Relaxed structures: Fm-3m Ag(111) on I-42d AgGaTe2(101)

12 cells of Ag(111) on 2 of AgGaTe2(101), with [2-31] along [11-1]; the film is strained by +1.1% and −1.7% in the plane and +0.4% along its normal. The learned potential PET-MAD placed the film on the substrate, for up to three pairs of terminations. DFT then relaxed up to 6 Å on each side of the interface, with the rest of the substrate held and the rest of the film rigid, and the same atoms of each slab alone.

The interface (Ag76Ga16Te32), relaxed in r2SCAN+rVV10:
124
Lattice="-3.1598 6.8112 0 -9.4794 -6.8112 0 0 0 46.08" pbc="T T F"
Te -7.819 -5.548 6.808
Te -4.66 1.263 6.808
Te -7.886 -1.323 7.749
Te -4.727 5.488 7.749
Ga -6.712 -3.6 8.019
Ga -3.552 3.211 8.019
Ga -9.507 -6.21 8.677
Ga -6.348 0.601 8.677
Te -7.775 2.736 9.44
Te -1.456 2.736 9.44
Ag -9.338 -1.855 10.056
Ag -3.018 -1.855 10.056
Te -11.207 0.058 10.816
Te -4.888 0.058 10.816
Ag -9.51 2.126 11.52
Ag -3.191 2.126 11.52
Te -7.899 -2.535 12.334
Te -4.74 4.276 12.334
Ga -6.32 -0.518 12.935
Ga -3.16 6.293 12.935
Te -7.788 1.551 13.635
Te -1.468 1.551 13.635
Ga -9.479 -3.191 14.335
Ga -6.32 3.62 14.335
Te -11.059 -1.174 14.935
Te -4.74 -1.173 14.935
Ag -9.479 0.948 15.734
Ag -3.16 0.948 15.734
Te -8.011 -3.794 16.434
Te -4.852 3.017 16.434
Ag -6.32 -1.725 17.134
Ag -3.16 5.086 17.134
Te -7.899 0.396 17.933
Te -1.58 0.396 17.933
Ga -9.479 -4.398 18.534
Ga -6.32 2.414 18.534
Te -10.947 -2.328 19.233
Te -4.628 -2.328 19.233
Ga -9.479 -0.259 19.933
Ga -3.16 -0.259 19.933
Te -7.899 -5.053 20.534
Te -4.74 1.758 20.534
Ag -6.32 -2.932 21.333
Ag -3.16 3.88 21.333
Te -8.011 -0.863 22.032
Te -1.692 -0.862 22.032
Ag -9.479 -5.604 22.732
Ag -6.32 1.207 22.732
Te -10.96 -3.422 23.452
Te -7.902 3.332 23.529
Ga -3.155 -1.469 24.141
Ga -9.449 -1.373 24.181
Te -11.058 0.591 24.916
Te -4.681 0.566 24.87
Ga -6.478 -4.056 25.441
Ga -3.11 2.634 25.356
Te -4.477 4.806 25.989
Te -7.803 -1.901 26.17
Te -1.72 1.669 27.383
Ag -11.984 -0.218 27.497
Ag -5.532 0.402 27.533
Te -8.235 1.84 27.453
Ag -10.054 -2.561 27.639
Ag -5.936 3.332 27.646
Ag -3.686 0.916 29.64
Ag -8.185 -5.337 29.789
Ag -5.793 -3.636 29.835
Ag -1.056 -0.239 29.82
Ag -8.733 0.264 29.821
Ag -3.991 3.766 29.763
Ag -8.391 -2.513 29.896
Ag -3.445 -1.901 29.866
Ag -11.099 -1.327 29.892
Ag -6.052 -0.838 29.908
Ag -1.327 2.682 29.942
Ag -6.28 1.957 29.965
Ag -9.161 -3.999 32.222
Ag -6.777 -2.3 32.227
Ag -9.434 -1.147 32.221
Ag -4.407 -0.55 32.204
Ag -12.073 0.005 32.223
Ag -7.09 0.543 32.238
Ag -2.071 1.118 32.173
Ag -9.699 1.685 32.182
Ag -4.659 2.271 32.208
Ag -7.323 3.387 32.219
Ag -2.332 3.968 32.232
Ag -4.944 5.103 32.194
Ag -9.902 -5.466 34.574
Ag -7.532 -3.764 34.574
Ag -10.165 -2.628 34.574
Ag -5.162 -2.061 34.574
Ag -7.795 -0.926 34.574
Ag -2.792 -0.358 34.574
Ag -10.428 0.21 34.574
Ag -5.425 0.777 34.574
Ag -8.059 1.912 34.574
Ag -3.055 2.48 34.574
Ag -5.689 3.615 34.574
Ag -3.319 5.318 34.574
Ag -8.256 -5.258 36.924
Ag -5.886 -3.555 36.924
Ag -8.519 -2.42 36.924
Ag -3.516 -1.852 36.924
Ag -11.152 -1.285 36.924
Ag -6.149 -0.717 36.924
Ag -1.146 -0.149 36.924
Ag -8.782 0.418 36.924
Ag -3.779 0.986 36.924
Ag -6.412 2.121 36.924
Ag -1.409 2.689 36.924
Ag -4.043 3.824 36.924
Ag -9.243 -3.916 39.295
Ag -6.873 -2.213 39.295
Ag -9.506 -1.077 39.295
Ag -4.503 -0.51 39.295
Ag -12.139 0.058 39.295
Ag -7.136 0.625 39.295
Ag -2.133 1.193 39.295
Ag -9.769 1.76 39.295
Ag -4.766 2.328 39.295
Ag -7.399 3.463 39.295
Ag -2.397 4.031 39.295
Ag -5.03 5.166 39.295

The strained slab of Fm-3m Ag(111) alone (Ag60), relaxed in r2SCAN+rVV10:
60
Lattice="-3.1598 6.8112 0 -9.4794 -6.8112 0 0 0 23.04" pbc="T T F"
Ag -8.173 -5.338 6.8
Ag -5.803 -3.634 6.8
Ag -8.436 -2.5 6.801
Ag -3.433 -1.932 6.8
Ag -11.07 -1.363 6.801
Ag -6.066 -0.796 6.799
Ag -1.063 -0.23 6.801
Ag -8.7 0.339 6.8
Ag -3.696 0.905 6.8
Ag -6.33 2.041 6.8
Ag -1.328 2.61 6.8
Ag -3.961 3.744 6.8
Ag -9.16 -3.994 9.168
Ag -6.79 -2.291 9.169
Ag -9.424 -1.155 9.168
Ag -4.42 -0.588 9.168
Ag -12.056 -0.02 9.169
Ag -7.054 0.547 9.169
Ag -2.049 1.115 9.169
Ag -9.686 1.682 9.169
Ag -4.683 2.249 9.169
Ag -7.317 3.385 9.168
Ag -2.314 3.952 9.169
Ag -4.947 5.087 9.17
Ag -9.891 -5.479 11.52
Ag -7.521 -3.777 11.52
Ag -10.154 -2.641 11.52
Ag -5.151 -2.074 11.52
Ag -7.784 -0.939 11.52
Ag -2.781 -0.371 11.52
Ag -10.417 0.197 11.52
Ag -5.414 0.764 11.52
Ag -8.047 1.899 11.52
Ag -3.044 2.467 11.52
Ag -5.678 3.602 11.52
Ag -3.308 5.305 11.52
Ag -8.245 -5.271 13.87
Ag -5.875 -3.568 13.87
Ag -8.508 -2.433 13.87
Ag -3.505 -1.865 13.87
Ag -11.141 -1.298 13.87
Ag -6.138 -0.73 13.87
Ag -1.135 -0.162 13.87
Ag -8.771 0.405 13.87
Ag -3.768 0.973 13.87
Ag -6.401 2.108 13.87
Ag -1.398 2.676 13.87
Ag -4.032 3.811 13.87
Ag -9.232 -3.928 16.241
Ag -6.862 -2.226 16.241
Ag -9.495 -1.09 16.241
Ag -4.492 -0.523 16.241
Ag -12.128 0.045 16.241
Ag -7.125 0.612 16.241
Ag -2.122 1.18 16.241
Ag -9.758 1.748 16.241
Ag -4.755 2.315 16.241
Ag -7.388 3.45 16.241
Ag -2.385 4.018 16.241
Ag -5.019 5.153 16.241

The interface (Ag76Ga16Te32), relaxed in r2SCAN+rVV10:
124
Lattice="-3.1598 6.8112 0 -9.4794 -6.8112 0 0 0 46.08" pbc="T T F"
Te -5.369 -2.787 6.774
Te -2.209 4.024 6.774
Ag -9.644 -4.25 7.498
Ag -6.484 2.561 7.498
Ag -9.834 -1.406 8.203
Ag -3.514 -1.406 8.203
Te -10.905 1.196 8.685
Te -4.585 1.196 8.685
Ga -6.234 -3.451 9.134
Ga -3.075 3.361 9.134
Te -7.75 -1.418 9.949
Te -4.59 5.393 9.949
Ga -9.465 -6.113 10.627
Ga -6.306 0.698 10.627
Te -7.892 2.707 11.215
Te -1.572 2.707 11.215
Ag -9.479 -1.984 12.032
Ag -3.16 -1.984 12.032
Te -11.171 0.085 12.732
Te -4.852 0.085 12.732
Ag -9.479 2.154 13.432
Ag -3.16 2.154 13.432
Te -7.899 -2.535 14.23
Te -4.74 4.276 14.23
Ga -6.32 -0.518 14.831
Ga -3.16 6.293 14.831
Te -7.788 1.551 15.531
Te -1.468 1.551 15.531
Ga -9.479 -3.191 16.231
Ga -6.32 3.62 16.231
Te -11.059 -1.174 16.831
Te -4.74 -1.173 16.831
Ag -9.479 0.948 17.63
Ag -3.16 0.948 17.63
Te -8.011 -3.794 18.33
Te -4.852 3.017 18.33
Ag -6.32 -1.725 19.03
Ag -3.16 5.086 19.03
Te -7.899 0.396 19.829
Te -1.58 0.396 19.829
Ga -9.479 -4.398 20.43
Ga -6.32 2.414 20.43
Te -10.947 -2.328 21.129
Te -4.628 -2.328 21.129
Ga -9.479 -0.259 21.829
Ga -3.16 -0.259 21.829
Te -7.899 -5.053 22.43
Te -4.74 1.758 22.43
Ag -6.372 -2.89 23.235
Ag -3.229 3.933 23.221
Te -1.709 -0.773 23.928
Te -8.054 -0.813 23.951
Ag -6.232 1.172 24.678
Ag -9.293 -5.657 24.752
Te -1.554 3.232 25.309
Te -7.835 3.316 25.35
Ga -9.631 -1.492 25.969
Ga -3.276 -1.38 25.968
Te -4.684 0.623 26.91
Te -10.852 0.613 26.972
Ga -2.859 2.566 27.533
Te -7.675 -2.17 27.635
Ga -8.917 2.465 27.626
Te -4.391 4.957 27.561
Ag -9.132 -5.387 29.812
Ag -9.422 -2.556 29.847
Ag -9.676 0.299 29.831
Ag -4.674 0.863 29.833
Ag -7.348 2.041 29.774
Ag -4.412 -1.948 29.857
Ag -7.016 -0.744 29.92
Ag -2.015 -0.255 29.86
Ag -5.002 3.665 29.945
Ag -2.519 5.404 29.883
Ag -6.749 -3.663 30.009
Ag -2.24 2.558 29.951
Ag -8.422 -3.889 32.242
Ag -11.03 -2.731 32.238
Ag -8.675 -1.038 32.222
Ag -3.654 -0.47 32.209
Ag -11.302 0.095 32.206
Ag -6.306 0.694 32.203
Ag -1.285 1.208 32.233
Ag -3.94 2.359 32.238
Ag -6.582 3.501 32.243
Ag -4.181 5.199 32.249
Ag -6.028 -2.148 32.267
Ag -8.939 1.776 32.255
Ag -7.398 -5.239 34.596
Ag -10.031 -4.103 34.596
Ag -5.028 -3.536 34.596
Ag -7.661 -2.401 34.596
Ag -2.658 -1.833 34.596
Ag -10.294 -1.265 34.596
Ag -5.291 -0.698 34.596
Ag -0.288 -0.13 34.596
Ag -7.925 0.437 34.596
Ag -2.921 1.005 34.596
Ag -5.555 2.14 34.596
Ag -3.185 3.843 34.596
Ag -9.044 -5.447 36.945
Ag -6.674 -3.744 36.945
Ag -9.307 -2.609 36.945
Ag -4.304 -2.042 36.945
Ag -11.94 -1.474 36.945
Ag -6.937 -0.906 36.945
Ag -1.934 -0.339 36.945
Ag -9.57 0.229 36.945
Ag -4.567 0.796 36.945
Ag -7.201 1.932 36.945
Ag -2.198 2.499 36.945
Ag -4.831 3.634 36.945
Ag -8.32 -3.951 39.316
Ag -10.953 -2.816 39.316
Ag -5.95 -2.249 39.316
Ag -8.584 -1.113 39.316
Ag -3.58 -0.546 39.316
Ag -11.217 0.022 39.316
Ag -6.214 0.589 39.316
Ag -1.211 1.157 39.316
Ag -8.847 1.725 39.316
Ag -3.844 2.292 39.316
Ag -6.477 3.427 39.316
Ag -4.107 5.13 39.316
